Relaxed structures: Fm-3m Ir(111) on Fd-3m YIr2(111)

4 cells of Ir(111) on 1 of YIr2(111), with [01-1] along [10-1]; the film is strained by −2.0% and −2.0% in the plane and +1.2% along its normal. The learned potential PET-MAD placed the film on the substrate, for up to three pairs of terminations. DFT then relaxed up to 6 Å on each side of the interface, with the rest of the substrate held and the rest of the film rigid, and the same atoms of each slab alone.

The interface (Ir36Y6), relaxed in r2SCAN+rVV10:
42
Lattice="5.3129 0 0 -2.6565 4.6011 0 0 0 40.32" pbc="T T F"
Y 0.008 3.064 7.453
Ir 1.307 0.744 8.866
Ir 4.02 0.748 8.87
Ir 2.662 3.098 8.864
Y 0.004 3.067 10.594
Ir 2.66 1.532 10.986
Y -2.655 4.6 11.581
Ir 2.656 0 13.183
Ir -1.328 2.301 13.183
Ir 1.328 2.301 13.183
Y 5.307 0.002 14.878
Ir 0.001 3.067 15.314
Y 2.655 1.533 15.965
Ir -0.012 1.565 17.526
Ir -1.304 3.817 17.527
Ir 1.293 3.825 17.528
Y 2.637 1.541 19.268
Ir -2.654 4.597 19.563
Ir 0.022 1.537 21.693
Ir -1.292 3.812 21.716
Ir 1.335 3.812 21.693
Ir 2.693 1.512 21.932
Ir -1.298 2.295 24.038
Ir 1.335 2.296 24.009
Ir -2.642 4.592 23.975
Ir 0.018 4.576 24.038
Ir 1.339 0.756 26.233
Ir 4.002 0.756 26.239
Ir 2.67 3.062 26.233
Ir 0.014 3.058 26.265
Ir 0.014 1.524 28.485
Ir 2.67 1.524 28.485
Ir -1.314 3.824 28.485
Ir 1.342 3.824 28.485
Ir -1.311 2.293 30.705
Ir 1.345 2.293 30.705
Ir -2.64 4.593 30.705
Ir 0.017 4.593 30.705
Ir 1.345 0.76 32.899
Ir 4.002 0.76 32.899
Ir 0.017 3.06 32.899
Ir 2.673 3.06 32.899

The strained slab of Fm-3m Ir(111) alone (Ir24), relaxed in r2SCAN+rVV10:
24
Lattice="5.3129 0 0 -2.6565 4.6011 0 0 0 25.6" pbc="T T F"
Ir 0.034 1.512 7.261
Ir 2.69 1.512 7.261
Ir -1.294 3.813 7.261
Ir 1.362 3.813 7.261
Ir -1.312 2.289 9.455
Ir 1.345 2.289 9.455
Ir -2.64 4.59 9.455
Ir 0.016 4.59 9.455
Ir 1.339 0.76 11.682
Ir 3.995 0.76 11.682
Ir 0.01 3.06 11.682
Ir 2.667 3.06 11.682
Ir 0.019 1.52 13.926
Ir 2.676 1.52 13.926
Ir -1.309 3.821 13.926
Ir 1.347 3.821 13.926
Ir -1.306 2.289 16.147
Ir 1.35 2.289 16.147
Ir -2.634 4.59 16.147
Ir 0.022 4.59 16.147
Ir 1.35 0.756 18.341
Ir 4.007 0.756 18.341
Ir 0.022 3.057 18.341
Ir 2.679 3.057 18.341

The interface (Ir36Y6), relaxed in r2SCAN+rVV10:
42
Lattice="5.3129 0 0 -2.6565 4.6011 0 0 0 38.4" pbc="T T F"
Ir 1.322 0.755 6.997
Ir 4.009 0.752 6.995
Ir 2.66 3.083 6.99
Y 0.005 3.065 8.261
Ir 2.662 1.535 9.111
Y -2.653 4.599 9.574
Ir -1.306 2.31 11.208
Ir 1.316 2.305 11.213
Ir 0.004 4.584 11.21
Y 0 0 12.855
Ir -0.003 3.071 13.432
Y 2.662 1.531 13.925
Ir 0.014 1.501 15.556
Ir -1.342 3.841 15.558
Ir 1.364 3.837 15.556
Y 2.671 1.523 17.294
Ir 5.304 0.003 17.825
Y 0.009 3.061 17.987
Ir 1.436 0.684 20.042
Ir 2.768 2.988 20.025
Ir 4.121 0.671 20.219
Ir 0.13 2.974 20.521
Ir 2.713 1.486 22.391
Ir -1.276 3.788 22.536
Ir 0.063 1.454 22.594
Ir 1.414 3.795 22.592
Ir -1.274 2.25 24.749
Ir 0.057 4.556 24.749
Ir 1.391 2.248 24.77
Ir -2.594 4.549 24.798
Ir 1.384 0.718 27.007
Ir 4.041 0.718 27.007
Ir 0.056 3.018 27.007
Ir 2.713 3.018 27.007
Ir 0.059 1.486 29.227
Ir 2.716 1.486 29.227
Ir -1.269 3.787 29.227
Ir 1.387 3.787 29.227
Ir -1.269 2.254 31.421
Ir 1.387 2.254 31.421
Ir -2.597 4.555 31.421
Ir 0.059 4.555 31.421
